Relaxed surfaces of Sc2CoSi2 (C2/m)

Miller indices refer to the conventional cell with roughly a = 9.7 Å, b = 4.0 Å, c = 9.4 Å, beta = 118.0°. A slab's termination, or an adsorbate's site, needn't be the most stable one. Unless it was free, the lattice is the bulk crystal's, which may come from another functional.

A (001) slab (4 Co, 8 Sc and 8 Si atoms, net moment 0.9 μB), relaxed in r2SCAN:
20
Lattice="3.9606 0 0 1.9803 4.911 0 0 0 29.7035" pbc="T T F"
Sc 1.98 1.573 7.486
Si 1.98 4.621 7.597
Sc 3.961 3.769 9.281
Co 3.961 0.923 9.671
Si 1.98 1.872 10.178
Si 1.98 4.143 11.258
Co 1.98 0.195 11.77
Sc 3.961 2.23 12.137
Si 1.98 1.392 13.809
Sc 1.98 4.304 13.981
Sc 3.961 2.089 15.699
Si 1.98 0.082 15.88
Sc 1.98 4.162 17.552
Co 1.98 1.273 17.921
Si 3.961 2.248 18.421
Si 3.961 4.517 19.514
Co 3.961 0.553 20.012
Sc 1.98 2.617 20.404
Si 3.961 1.77 22.089
Sc 3.961 4.819 22.204

A (11-3) slab (20 Co, 40 Sc and 40 Si atoms, net moment 1.6 μB), relaxed in r2SCAN:
100
Lattice="5.2952 0 0 -1.4256 24.8973 0 0 0 26.5753" pbc="T T F"
Co -0.32 10.339 8.026
Co 1.585 22.8 7.971
Si 0.977 5.187 8.135
Si 2.91 17.628 8.138
Sc 0.858 7.933 8.169
Sc 2.798 20.355 8.177
Si 4.908 1.488 8.299
Si 1.545 13.941 8.299
Sc 2.391 2.864 8.405
Sc 2.196 11.216 8.387
Sc 4.323 15.302 8.407
Sc -1.142 23.674 8.414
Si 2.959 0.091 8.453
Si -0.392 12.531 8.46
Si 3.512 8.706 8.644
Si 0.146 21.163 8.643
Sc 3.674 5.933 8.732
Sc 0.313 18.378 8.736
Co -0.157 3.428 9.351
Co 1.777 15.875 9.355
Co 1.256 0.841 9.86
Co 3.192 13.28 9.854
Sc -0.593 10.627 10.468
Sc 1.348 23.077 10.453
Si 4.724 7.783 10.564
Si 1.361 20.232 10.562
Si 3.494 4.148 10.743
Si 0.132 16.593 10.744
Sc 0.991 5.576 10.83
Sc 2.927 18.029 10.83
Sc 3.91 1.394 10.906
Sc 0.551 13.843 10.911
Si 1.392 2.793 11
Si 3.324 15.236 11.001
Sc 2.162 8.768 11.139
Si 2.105 11.58 11.119
Sc -1.2 21.217 11.14
Si -1.249 24.03 11.118
Co 3.661 6.114 11.83
Co 0.299 18.56 11.828
Co 5.053 3.546 12.369
Co 1.689 15.996 12.367
Sc 1.228 0.963 12.996
Si 3.316 10.596 12.99
Sc 3.162 13.414 13.004
Si -0.042 23.042 12.987
Si 2.007 6.912 13.142
Si 3.942 19.359 13.142
Sc 4.789 8.32 13.231
Sc 1.433 20.77 13.228
Sc 2.441 4.129 13.345
Sc -0.924 16.576 13.347
Si -0.072 5.537 13.434
Si 1.862 17.987 13.433
Si 3.914 1.852 13.585
Sc 0.706 11.486 13.58
Si 0.552 14.304 13.588
Sc 2.642 23.932 13.571
Co 2.178 8.903 14.206
Co -1.18 21.35 14.208
Co 3.569 6.335 14.745
Co 0.21 18.786 14.747
Sc 5.069 3.68 15.437
Sc 1.709 16.129 15.436
Si 5.125 0.869 15.456
Si 1.758 13.316 15.457
Si 0.542 9.656 15.575
Si 2.481 22.11 15.574
Sc 0.943 6.872 15.746
Sc 3.32 11.055 15.669
Sc 2.877 19.317 15.745
Sc -0.042 23.503 15.664
Si 3.736 8.301 15.832
Si 0.378 20.753 15.832
Si 2.506 4.666 16.011
Si -0.852 17.114 16.013
Sc 2.528 1.821 16.107
Sc 4.456 14.269 16.122
Co 0.678 11.608 16.715
Co 2.612 24.066 16.722
Co 2.092 9.021 17.224
Co 4.027 21.471 17.22
Sc 3.556 6.516 17.843
Sc 0.196 18.968 17.839
Si 3.718 3.742 17.931
Si 0.364 16.183 17.932
Si 4.271 12.358 18.122
Si 0.901 24.815 18.115
Sc 5.034 1.233 18.188
Sc -0.456 9.585 18.171
Sc 1.651 13.672 18.161
Sc 1.481 22.044 18.168
Si 2.322 10.961 18.276
Si -1.036 23.405 18.276
Sc 1.076 4.516 18.407
Si 0.958 7.262 18.44
Sc 3.007 16.991 18.399
Si 2.894 19.718 18.438
Co 2.254 2.11 18.55
Co 4.219 14.546 18.604

A (112) slab (20 Co, 40 Sc and 40 Si atoms, net moment 0.1 μB), relaxed in r2SCAN:
100
Lattice="5.2952 0 0 -2.4994 24.4863 0 0 0 26.206" pbc="T T F"
Si 1.34 2.034 7.478
Si 0.093 14.275 7.477
Si 2.517 7.252 7.627
Si 1.266 19.495 7.626
Sc 2.443 4.505 7.806
Sc 1.195 16.748 7.804
Sc 3.737 9.675 7.955
Sc 2.487 21.918 7.957
Co 5.058 0.715 8.287
Co 3.809 12.956 8.284
Co -0.18 3.519 8.398
Sc -0.189 6.473 8.407
Co -1.429 15.761 8.391
Sc -1.439 18.714 8.407
Sc 1.166 11.784 8.542
Sc -0.086 24.027 8.545
Si 1.176 9.029 8.648
Si -0.074 21.272 8.648
Si 3.396 2.104 8.782
Si 2.149 14.347 8.781
Si 3.947 11.475 9.913
Si 2.696 23.719 9.915
Si 1.005 4.59 10.096
Si -0.245 16.833 10.094
Sc 0.974 1.846 10.293
Sc -0.275 14.089 10.29
Sc 2.329 7.037 10.372
Sc 1.081 19.278 10.372
Co 2.304 10.071 10.549
Co 1.053 22.314 10.549
Co 3.639 0.818 10.684
Co 2.39 13.06 10.681
Sc 3.683 3.869 10.848
Sc 2.432 16.114 10.847
Sc -0.279 9.036 11.001
Sc -1.529 21.28 11.002
Si -0.259 6.341 11.241
Si -1.508 18.585 11.238
Si 0.761 11.628 11.302
Si -0.491 23.872 11.305
Si 2.499 8.794 12.408
Si 1.248 21.037 12.408
Si 4.759 1.86 12.522
Si 3.511 14.103 12.519
Sc 3.538 11.389 12.699
Sc 2.287 23.633 12.701
Sc 0.842 4.332 12.872
Sc -0.404 16.574 12.867
Co 0.841 7.401 13.063
Co 0.927 10.333 13.143
Co -0.411 19.645 13.061
Co -0.321 22.575 13.145
Sc 2.172 1.159 13.339
Sc 0.926 13.401 13.334
Sc 3.525 6.344 13.507
Sc 2.277 18.586 13.505
Si 3.552 3.631 13.687
Si 2.305 15.874 13.684
Si -0.73 8.94 13.798
Si -1.98 21.183 13.798
Si 1.008 6.106 14.904
Si -0.241 18.348 14.901
Si 2.027 11.392 14.965
Si 0.777 23.635 14.968
Sc 2.047 8.697 15.205
Sc 0.798 20.94 15.204
Sc 4.631 1.62 15.359
Sc 3.38 13.865 15.358
Co 4.674 4.673 15.525
Co 3.424 16.915 15.522
Co -0.536 7.663 15.656
Co -1.784 19.906 15.657
Sc -0.561 10.697 15.833
Sc -1.812 22.942 15.834
Sc 2.043 3.644 15.916
Sc 0.794 15.888 15.913
Si 2.013 0.901 16.112
Si 0.763 13.143 16.11
Si 3.116 6.259 16.292
Si 1.868 18.501 16.291
Si 4.915 3.386 17.425
Si 3.667 15.629 17.424
Si 0.592 8.705 17.558
Si -0.657 20.948 17.558
Sc 0.602 5.95 17.664
Sc -0.645 18.193 17.661
Co 3.197 1.973 17.815
Sc 1.957 11.261 17.799
Co 1.948 14.215 17.808
Sc 0.708 23.506 17.799
Co 3.255 4.777 17.922
Co 2.005 17.019 17.919
Sc 2.078 20.302 18.249
Sc 3.326 8.059 18.25
Sc 0.573 0.985 18.402
Sc -0.675 13.229 18.4
Si -0.748 10.482 18.579
Si -1.997 22.725 18.58
Si 1.676 3.458 18.729
Si 0.428 15.699 18.728

A (31-3) slab (20 Co, 40 Sc and 40 Si atoms), relaxed in r2SCAN:
100
Lattice="7.708 0 0 -0.9794 18.4008 0 0 0 25.0733" pbc="T T F"
Si 1.03 3.727 7.541
Si 4.394 12.927 7.541
Sc 2.626 7.972 7.595
Sc 5.991 17.172 7.595
Si 5.314 8.013 7.732
Si 0.97 17.213 7.733
Sc 7.282 6.077 8.024
Sc 2.938 15.278 8.024
Sc 3.836 3.206 8.067
Co 4.539 5.816 8.1
Sc -0.508 12.406 8.067
Co 0.196 15.016 8.101
Si 5.866 1.252 8.19
Si 1.523 10.453 8.19
Co 6.64 3.425 8.379
Co 2.297 12.626 8.379
Sc 0.87 1.245 8.511
Si 2.35 5.476 8.48
Sc 4.235 10.446 8.511
Si 5.715 14.676 8.48
Sc 7.199 9.075 9.593
Sc 2.855 18.275 9.594
Si 5.632 4.826 9.795
Si 1.289 14.026 9.795
Co 1.477 6.842 10.086
Si 2.277 9.09 10.078
Co 4.842 16.043 10.087
Si 5.642 18.29 10.078
Sc 4.336 7.289 10.253
Sc -0.008 16.489 10.253
Si 2.722 2.35 10.431
Sc 0.673 4.177 10.36
Co 3.467 4.614 10.41
Si 6.086 11.551 10.43
Sc 4.037 13.378 10.36
Co 6.831 13.814 10.41
Sc 5.516 2.345 10.798
Si 7.067 6.612 10.82
Sc 1.171 11.545 10.799
Si 2.724 15.813 10.82
Sc 0.749 1.006 12.032
Si 2.569 5.955 11.987
Sc 4.113 10.207 12.032
Si 5.934 15.156 11.987
Si 3.549 0.974 12.267
Si 6.912 10.174 12.267
Co 6.144 7.938 12.384
Co 1.8 17.138 12.384
Sc 1.25 8.385 12.485
Sc 4.615 17.585 12.486
Sc 5.319 5.28 12.588
Sc 0.976 14.481 12.588
Co 0.425 5.728 12.689
Co 3.79 14.928 12.689
Si 7.365 3.491 12.807
Si 3.021 12.692 12.806
Sc 2.457 3.459 13.041
Sc 5.821 12.659 13.041
Si 4 7.71 13.086
Si -0.343 16.911 13.086
Sc 5.398 2.12 14.275
Si 7.21 7.053 14.253
Sc 1.054 11.32 14.275
Si 2.866 16.254 14.253
Si 0.484 2.115 14.643
Si 3.847 11.315 14.642
Sc 2.533 0.288 14.713
Co 3.103 9.052 14.664
Sc 5.896 9.488 14.713
Co 6.467 18.252 14.663
Sc 2.234 6.376 14.821
Sc 5.598 15.577 14.821
Si 4.292 4.575 14.996
Co 5.092 6.823 14.987
Si -0.052 13.776 14.996
Co 0.749 16.024 14.987
Si 0.937 8.839 15.279
Si 4.301 18.04 15.278
Sc 7.079 4.591 15.48
Sc 2.735 13.792 15.48
Sc 2.335 3.219 16.563
Si 4.219 8.19 16.594
Sc 5.699 12.42 16.562
Si -0.125 17.39 16.593
Co 4.273 1.039 16.694
Co -0.071 10.241 16.694
Si 5.047 3.212 16.883
Si 0.703 12.414 16.883
Sc 7.077 1.259 17.007
Sc 6.995 7.588 17.049
Co 2.03 7.85 16.973
Sc 2.734 10.46 17.007
Sc 2.652 16.789 17.049
Co 5.395 17.05 16.973
Si 1.256 5.652 17.341
Si 4.62 14.853 17.34
Si 2.175 0.738 17.533
Sc 3.943 5.693 17.478
Si 5.539 9.939 17.533
Sc -0.401 14.894 17.478

A (31-1) slab (20 Co, 40 Sc and 40 Si atoms, net moment 11.5 μB), relaxed in r2SCAN:
100
Lattice="7.708 0 0 3.5233 16.6179 0 0 0 26.4693" pbc="T T F"
Co 4.465 4.867 7.709
Co 6.237 13.176 7.688
Si 2.685 0.682 7.897
Si 2.302 4.34 7.869
Si 4.463 8.986 7.917
Si 4.067 12.659 7.88
Sc 9.13 13.512 7.949
Sc 7.36 5.203 7.957
Sc 5.39 0.466 8.167
Sc 7.162 8.757 8.175
Sc 2.498 7.012 8.361
Sc 4.254 15.338 8.352
Si 5.694 3.11 8.509
Si 7.459 11.416 8.496
Si 5.31 6.841 8.568
Si 7.062 15.161 8.566
Sc 0.665 2.219 8.724
Sc 2.432 10.519 8.721
Co 3.464 2.628 8.889
Co 5.223 10.937 8.888
Co 1.473 4.579 9.98
Co 3.222 12.883 9.979
Si 7.337 0.347 10.35
Sc 4.312 4.909 10.27
Sc 6.063 13.224 10.266
Si 7.03 4.021 10.422
Si 9.115 8.66 10.369
Si 8.789 12.31 10.415
Sc 2.448 0.119 10.636
Sc 4.213 8.441 10.653
Sc 8.897 15.001 10.844
Sc 7.139 6.705 10.851
Si 2.569 2.813 11.013
Si 4.328 11.13 11.018
Si 2.254 6.489 11.134
Si 4.005 14.799 11.117
Sc 5.294 1.939 11.175
Sc 7.049 10.236 11.155
Co 8.119 2.283 11.496
Co 9.884 10.602 11.507
Co 6.149 4.233 12.49
Co 7.904 12.535 12.475
Sc 1.25 4.589 12.815
Sc 3.017 12.908 12.818
Si 4.313 0.054 12.856
Si 3.991 3.725 12.891
Si 6.088 8.367 12.868
Si 5.753 12.02 12.888
Sc 8.878 8.151 13.123
Sc 10.631 16.444 13.122
Sc 4.117 6.405 13.347
Sc 5.87 14.698 13.346
Si 7.234 2.506 13.578
Si 6.912 6.177 13.614
Si 8.995 10.829 13.581
Si 8.66 14.482 13.601
Sc 2.267 1.643 13.654
Sc 4.023 9.942 13.651
Co 5.075 1.998 13.979
Co 6.844 10.315 13.995
Co 3.106 3.948 14.973
Co 4.865 12.248 14.962
Sc 5.931 4.293 15.295
Sc 7.699 12.613 15.315
Si 4.786 16.361 15.336
Si 3.035 8.05 15.352
Si 0.948 3.419 15.456
Si 2.712 11.72 15.452
Sc 5.851 7.849 15.625
Sc 7.609 16.145 15.618
Sc 8.777 6.113 15.833
Sc 10.536 14.408 15.816
Si 4.195 2.211 16.047
Si 3.888 5.885 16.12
Si 5.959 10.539 16.054
Si 5.633 14.19 16.101
Sc 6.913 1.322 16.199
Sc 8.686 9.626 16.204
Co 2.044 1.653 16.489
Co 3.818 9.967 16.49
Co 7.76 3.604 17.581
Co 9.525 11.913 17.581
Sc 2.852 4.012 17.745
Sc 4.608 12.33 17.748
Si 7.686 7.688 17.903
Si 9.438 16.009 17.902
Si 5.53 3.121 17.96
Si 7.289 11.433 17.973
Sc 2.786 7.512 18.118
Sc 4.542 15.838 18.108
Sc 5.834 5.766 18.302
Sc 7.587 14.092 18.295
Sc 3.865 1.029 18.512
Sc 5.618 9.337 18.52
Si 1.215 1.892 18.6
Si 8.539 5.55 18.572
Si 2.973 10.191 18.589
Si 10.285 13.864 18.552
Co 6.76 1.364 18.76
Co 8.511 9.674 18.781

A (110) slab (12 Co, 24 Sc and 24 Si atoms, net moment 6.4 μB), relaxed in r2SCAN:
60
Lattice="5.2952 0 0 2.1663 16.8486 0 0 0 25.6913" pbc="T T F"
Sc 2.769 2.29 7.696
Sc 3.727 10.605 7.66
Sc 5.15 0.022 8.271
Sc 6.155 8.433 8.3
Si 5.514 2.699 8.61
Si 6.442 11.066 8.598
Co 4.902 12.659 8.79
Co 3.934 4.231 8.902
Si 3.554 8.341 9.125
Si 5.92 14.667 9.109
Si 4.7 16.768 9.05
Si 4.826 6.269 9.223
Si 3.123 11.933 9.836
Co 3.885 1.677 9.892
Si 2.246 3.418 10.02
Co 4.768 10.221 10.012
Sc 3.304 14.595 10.276
Sc 2.2 6.137 10.376
Sc 1.02 1.264 11.045
Sc 5.878 12.592 11.038
Sc 4.864 4.18 11.128
Sc 2.083 9.691 11.054
Sc 5.783 16.128 11.583
Sc 4.685 7.689 11.667
Co 3.244 12.012 12.075
Si 3.695 1.974 12.172
Co 2.084 3.709 12.225
Si 4.844 10.329 12.297
Si 3.156 16.004 12.743
Si 2.071 7.626 12.824
Si 3.278 5.566 12.949
Si 4.363 13.944 12.867
Si 1.59 11.241 13.394
Co 2.184 1.013 13.466
Si 0.573 2.747 13.519
Co 3.19 9.558 13.617
Sc 7.044 13.881 14.025
Sc 5.947 5.442 14.108
Sc 4.699 0.541 14.563
Sc 3.248 3.457 14.646
Sc 4.351 11.879 14.637
Sc 5.851 8.977 14.654
Sc 4.234 15.433 15.315
Sc 3.13 6.975 15.416
Si 2.022 1.304 15.671
Co 1.666 11.349 15.679
Co 5.678 3.044 15.799
Si 3.311 9.637 15.855
Si 6.903 15.301 16.468
Si 1.734 4.802 16.641
Si 5.809 6.903 16.582
Si 2.88 13.229 16.567
Co 0.334 0.491 16.79
Co 1.532 8.911 16.901
Si 4.049 2.022 17.082
Si 5.287 10.504 17.093
Sc 4.413 4.7 17.42
Sc 5.574 13.137 17.391
Sc 1.499 2.432 17.995
Sc 2.707 10.965 18.032

A (22-5) slab (16 Co, 32 Sc and 32 Si atoms, net moment 0.2 μB), relaxed in r2SCAN with the first 30 atoms held:
80
Lattice="5.2952 0 0 0.0556 22.2803 0 0 0 25.7299" pbc="T T F"
Sc 0.282 18.837 11.115
Sc 3.923 1.639 11.4
Si 0.18 21.648 11.393
Si 3.491 4.421 11.524
Co 1.782 16.151 11.485
Si 1.406 3.017 11.663
Co 3.171 13.567 11.702
Sc 0.975 5.799 11.787
Si 4.773 8.071 11.794
Sc 4.671 10.882 12.072
Sc 2.165 8.944 12.465
Co 3.667 6.256 12.839
Si 2.079 11.746 12.76
Sc 0.557 14.003 12.767
Si 0.128 16.786 12.891
Si 3.344 15.4 13.016
Co 5.044 3.65 13.069
Sc 2.914 18.183 13.141
Si 1.392 20.441 13.148
Sc 1.251 0.962 13.443
Sc 4.096 21.305 13.836
Si 3.938 1.835 14.113
Sc 2.441 4.107 14.121
Si 2.01 6.889 14.245
Co 0.301 18.619 14.206
Si 5.22 5.485 14.384
Co 1.689 16.035 14.423
Sc 4.789 8.267 14.508
Si 3.292 10.539 14.515
Sc 3.19 13.35 14.793
Si 3.045 11.863 7.517
Si 1.119 10.544 7.666
Sc 0.536 13.269 7.716
Si 4.4 15.618 7.706
Sc 4.269 18.353 8.05
Co 3.076 20.759 8.182
Sc 1.799 16.302 8.375
Si 1.624 19.064 8.616
Sc 0.29 21.58 8.638
Co 3.265 13.746 8.721
Si 2.959 0.606 8.847
Si 4.903 2.027 8.822
Co 4.671 11.107 8.962
Sc 2.393 3.376 9.083
Si 0.962 5.706 9.073
Sc 0.824 8.44 9.313
Sc 3.665 6.446 9.746
Si 3.551 9.25 9.932
Co 5.149 3.833 10.091
Sc 2.059 11.58 10.107
Si 1.614 14.318 10.175
Co 1.248 1.197 10.308
Si 4.81 12.928 10.293
Sc 4.41 15.732 10.433
Si 2.847 17.945 10.421
Sc 2.796 20.789 10.646
Sc 0.668 11.407 15.262
Si 0.622 14.24 15.487
Sc 4.368 16.466 15.489
Co 2.17 8.708 15.599
Si 3.967 19.239 15.613
Si 1.873 17.863 15.712
Co 3.559 6.065 15.82
Si 5.158 0.726 15.947
Sc 1.357 20.612 15.885
Sc 5.028 3.486 16.164
Sc 2.551 1.44 16.529
Co 3.909 21.206 16.614
Si 2.43 4.169 16.84
Sc 1.033 6.532 16.827
Si 3.808 7.874 17.088
Si 0.456 9.297 17.063
Co 0.218 18.375 17.123
Sc 3.173 10.596 17.267
Si 1.851 13.12 17.288
Sc 1.674 15.877 17.525
Co 0.401 11.426 17.75
Sc 4.499 13.829 17.858
Sc 2.945 18.897 18.048
Si 4.397 16.604 18.259

A (11-2) slab (16 Co, 32 Sc and 32 Si atoms, net moment 1.9 μB), relaxed in r2SCAN:
80
Lattice="5.2952 0 0 1.5368 19.9984 0 0 0 27.0837" pbc="T T F"
Si 1.52 3.331 7.535
Si 3.443 4.662 7.573
Sc 0.938 6.019 7.972
Sc 4.342 16.019 8.138
Si 2.866 18.293 8.24
Si 4.816 8.363 8.277
Sc 1.216 1.015 8.867
Co 5.064 3.717 8.883
Sc 4.675 11.03 8.935
Co 3.68 6.356 9.024
Sc 2.217 8.929 9.02
Co 1.768 16.402 9.128
Sc 5.592 18.974 9.065
Co 3.376 13.554 9.245
Si 3.937 1.739 9.566
Si 2.065 11.655 9.592
Sc 5.928 14.026 10.018
Sc 2.461 4.02 10.108
Si 5.218 5.323 10.477
Si 2.025 6.714 10.542
Si 3.315 15.367 10.513
Si 5.412 16.738 10.591
Sc 4.815 8.078 10.994
Sc 2.901 18.083 11.005
Si 5.158 0.349 11.263
Si 3.26 10.294 11.255
Sc 5.059 3.044 11.929
Sc 3.188 13.051 11.903
Sc 2.576 1.081 12.046
Co 3.573 5.751 11.971
Co 1.679 15.766 12.013
Co 2.193 8.352 12.074
Sc 5.991 11.082 12.065
Co 5.593 18.393 12.1
Si 2.459 3.814 12.769
Si 5.879 13.808 12.752
Sc 0.959 6.053 13.073
Sc 4.379 16.083 13.108
Si 3.748 7.391 13.511
Si 5.83 8.804 13.546
Si 1.854 17.419 13.532
Si 3.937 18.828 13.571
Sc 5.193 0.174 14.003
Sc 3.305 10.136 13.97
Si 3.678 2.408 14.312
Si 1.807 12.414 14.325
Sc 3.569 5.138 15.04
Co 2.088 7.825 14.982
Sc 1.698 15.138 15.012
Co 5.491 17.875 15.005
Co 2.572 0.467 15.115
Co 5.999 10.46 15.061
Sc 1.092 3.167 15.166
Sc 4.494 13.177 15.172
Si 0.978 5.872 15.815
Si 4.429 15.929 15.822
Sc 4.782 8.139 16.072
Sc 2.869 18.14 16.087
Si 2.269 9.488 16.483
Si 5.665 19.511 16.541
Si 0.939 0.89 16.617
Si 4.367 10.857 16.562
Sc 3.689 2.208 16.974
Sc 1.749 12.196 17.058
Si 2.203 4.487 17.505
Si 5.62 14.568 17.486
Co 4.303 12.671 17.83
Co 5.912 9.816 17.95
Sc 2.087 7.252 18.011
Sc 3.01 15.191 18.139
Sc 5.47 17.293 18.06
Co 4.013 19.862 18.064
Co 1.083 2.505 18.195
Sc 4.927 5.207 18.213
Si 4.818 7.923 18.839
Si 2.873 17.861 18.804
Sc 3.346 10.205 18.94
Sc 5.21 0.203 19.115
Si 2.709 1.562 19.511
Si 4.632 2.896 19.55

A (11-1) slab (12 Co, 24 Sc and 24 Si atoms), relaxed in r2SCAN:
60
Lattice="5.2952 0 0 -0.7961 16.9686 0 0 0 24.6672" pbc="T T F"
Si 0.835 7.322 7.506
Si 0.437 15.804 7.506
Sc 4.083 2.707 7.693
Co 0.033 5.187 7.73
Sc 3.684 11.193 7.692
Co -0.365 13.67 7.731
Si 1.508 3.569 8.405
Sc 3.571 7.516 8.438
Si 1.111 12.054 8.405
Sc 3.174 16.001 8.439
Si 3.508 4.894 9.048
Si 3.111 13.379 9.049
Sc 1.268 0.947 9.141
Sc 0.869 9.434 9.142
Si 3.94 1.349 10.015
Co 5.093 3.434 9.989
Sc 0.981 6.008 9.953
Si 3.541 9.834 10.014
Co 4.696 11.918 9.988
Sc 0.583 14.492 9.953
Si 4.743 7.975 11.045
Si 4.346 16.459 11.046
Sc 2.468 3.376 11.15
Co 3.65 5.872 11.088
Sc 2.071 11.861 11.15
Co 3.251 14.356 11.09
Si -0.06 4.454 12.032
Si -0.457 12.937 12.032
Sc 2.174 8.382 12.073
Sc 1.776 16.867 12.071
Sc 5.056 1.812 12.595
Si 1.994 5.741 12.635
Sc 4.658 10.296 12.596
Si 1.596 14.226 12.635
Sc 4.762 6.818 13.518
Sc 4.363 15.302 13.517
Si 2.487 2.219 13.622
Co 3.58 4.322 13.579
Si 2.088 10.704 13.621
Co 3.182 12.806 13.578
Si 3.689 0.361 14.653
Sc 0.954 4.187 14.715
Co 2.137 6.76 14.678
Si 3.29 8.845 14.653
Sc 0.556 12.671 14.714
Co 1.738 15.245 14.679
Sc 1.065 0.761 15.525
Sc 0.667 9.247 15.526
Si 3.722 5.3 15.619
Si 3.323 13.783 15.619
Sc 3.659 2.678 16.23
Sc 3.26 11.162 16.229
Si 0.426 6.626 16.262
Si 0.028 15.109 16.262
Co 1.902 5.008 16.937
Co 1.504 13.493 16.936
Sc 3.147 7.487 16.974
Sc 2.75 15.97 16.975
Si 1.1 2.873 17.161
Si 0.702 11.359 17.162

A (223) slab (16 Co, 32 Sc and 32 Si atoms, net moment 1.1 μB), relaxed in r2SCAN with the first 33 atoms held:
80
Lattice="5.2952 0 0 1.3146 21.9129 0 0 0 26.4634" pbc="T T F"
Sc 1.763 7.1 11.154
Si 3.142 9.566 11.212
Co 1.782 4.005 11.296
Co 1.689 1.073 11.521
Si 1.644 17.425 11.605
Sc 3.023 19.891 11.663
Sc 4.371 0.066 12.077
Si 5.423 2.681 12.09
Si 5.906 12.137 12.102
Sc 1.66 14.752 12.114
Sc 4.331 16.86 12.55
Si 5.727 19.308 12.601
Co 4.352 13.761 12.689
Co 4.248 10.813 12.894
Si 2.874 5.266 12.983
Sc 4.269 7.714 13.033
Sc 2.914 2.595 13.506
Sc 1.645 9.822 13.469
Si 2.695 12.437 13.481
Si 3.177 21.893 13.494
Sc 0.282 4.683 13.921
Si 1.661 7.149 13.978
Co 0.301 1.588 14.062
Co 1.523 20.569 14.287
Si 5.458 15.008 14.371
Sc 1.542 17.474 14.429
Sc 4.205 19.563 14.844
Si 3.942 0.265 14.856
Si 4.424 9.72 14.869
Sc 5.474 12.336 14.88
Sc 2.85 14.443 15.316
Si 4.246 16.891 15.367
Co 2.871 11.344 15.455
Si 0.603 10.017 7.532
Sc 1.887 12.354 7.779
Si 4.765 4.841 7.977
Sc 0.543 7.329 8.02
Sc 4.732 14.65 8.135
Si 4.589 11.918 8.337
Sc 3.21 9.343 8.401
Co 3.245 6.421 8.697
Co 3.18 3.641 8.936
Si 3.21 19.854 8.904
Sc 3.119 0.372 8.973
Si 2.076 14.666 9.19
Sc 0.548 2.513 9.328
Si 1.526 5.089 9.288
Sc 3.134 17.153 9.437
Sc 5.795 19.091 9.714
Si 1.875 21.709 9.755
Co 5.763 16.233 9.977
Co 5.743 13.251 10.072
Si 4.398 7.69 10.28
Sc 5.759 10.133 10.29
Si 3.336 2.368 10.726
Sc 3.169 12.231 10.715
Si 4.147 14.876 10.742
Sc 4.391 5.007 10.794
Co 2.766 8.407 15.654
Si 1.431 2.814 15.809
Sc 2.774 5.341 15.866
Sc 5.438 7.394 16.197
Si 1.211 10.047 16.233
Sc 1.44 0.125 16.266
Si 1.771 19.476 16.303
Sc 4.169 2.221 16.644
Co 5.412 20.929 16.672
Si 5.427 4.649 16.764
Co 5.366 18.155 16.921
Si 3.991 12.632 17.208
Sc 5.375 15.17 17.213
Sc 3.962 9.93 17.613
Sc 2.728 17.21 17.576
Si 3.828 19.711 17.634
Si 2.979 7.361 17.705
Sc 1.426 12.047 18.001
Co 1.319 8.838 18.057
Si 2.659 14.494 18.063
Co 1.126 6.185 18.214
Si 4.943 7.724 18.994

A (111) slab (16 Co, 32 Sc and 32 Si atoms, net moment 2.9 μB), relaxed in r2SCAN:
80
Lattice="5.2952 0 0 -0.1666 19.6916 0 0 0 28.5292" pbc="T T F"
Si 1.478 2.468 7.525
Co -0.012 4.096 8.043
Co 5.108 1.508 8.629
Si 3.445 3.02 8.746
Sc 4.844 18.093 9.122
Sc 2.461 0.514 9.225
Si 0.957 5.843 9.211
Sc 2.27 8.19 9.172
Sc 5.134 10.505 9.264
Si 3.594 15.684 9.383
Si 4.974 7.839 9.859
Si 2.273 17.608 9.982
Sc 0.983 3.232 10.235
Sc 3.623 5.323 10.242
Si 2.459 10.64 10.307
Sc 3.507 13.119 10.283
Sc 0.886 15.027 10.303
Si 5.226 0.6 10.62
Co 3.673 2.296 10.932
Co 0.863 12.313 10.924
Co 0.839 9.354 11.379
Co 3.415 19.084 11.57
Si 4.535 11.029 11.82
Si 2.033 1.111 11.916
Sc 0.86 6.279 11.992
Sc 3.542 8.405 12.141
Sc 3.41 16.155 12.118
Sc 0.823 18.237 12.259
Si 4.761 3.817 12.386
Si 2.062 13.707 12.443
Si 3.548 5.833 13.036
Si 0.811 15.683 13.126
Sc 2.032 11.103 13.162
Sc 4.798 1.25 13.321
Sc 4.746 13.227 13.33
Sc 2.173 3.386 13.385
Si 1.001 8.523 13.522
Si 3.6 18.344 13.69
Co 4.74 10.198 13.898
Co 2.195 0.324 14.033
Co 4.638 7.346 14.511
Co 1.924 17.157 14.633
Si 3.061 9.013 14.841
Si 0.361 18.838 15.017
Sc 4.654 4.293 15.155
Sc 2.027 6.414 15.215
Sc 1.918 14.127 15.194
Si 0.554 11.673 15.4
Sc 4.634 16.256 15.369
Si 3.296 1.835 15.506
Si 4.597 13.649 16.078
Si 2.073 3.849 16.155
Sc 0.547 9.125 16.279
Sc 3.253 11.202 16.412
Sc 3.113 18.949 16.386
Sc 0.683 1.388 16.547
Si 4.796 6.558 16.625
Si 2.125 16.323 16.705
Co 3.254 8.273 16.963
Co 0.538 18.011 17.167
Co 3.163 5.371 17.611
Co 0.512 15.031 17.599
Si 1.606 7.067 17.915
Sc 0.485 12.336 18.22
Sc 3.163 14.237 18.248
Si 4.208 16.716 18.224
Sc 3.2 2.366 18.302
Sc 0.549 4.441 18.302
Si 4.389 9.752 18.551
Si 1.701 19.517 18.695
Si 3.069 11.675 19.146
Si 0.569 1.822 19.331
Sc 4.368 7.157 19.315
Sc 1.555 16.841 19.256
Sc 4.398 19.166 19.337
Sc 1.816 9.27 19.413
Si 3.395 4.647 19.797
Co 1.731 6.16 19.907
Co 1.545 3.571 20.505
Si 0.063 5.213 21.017
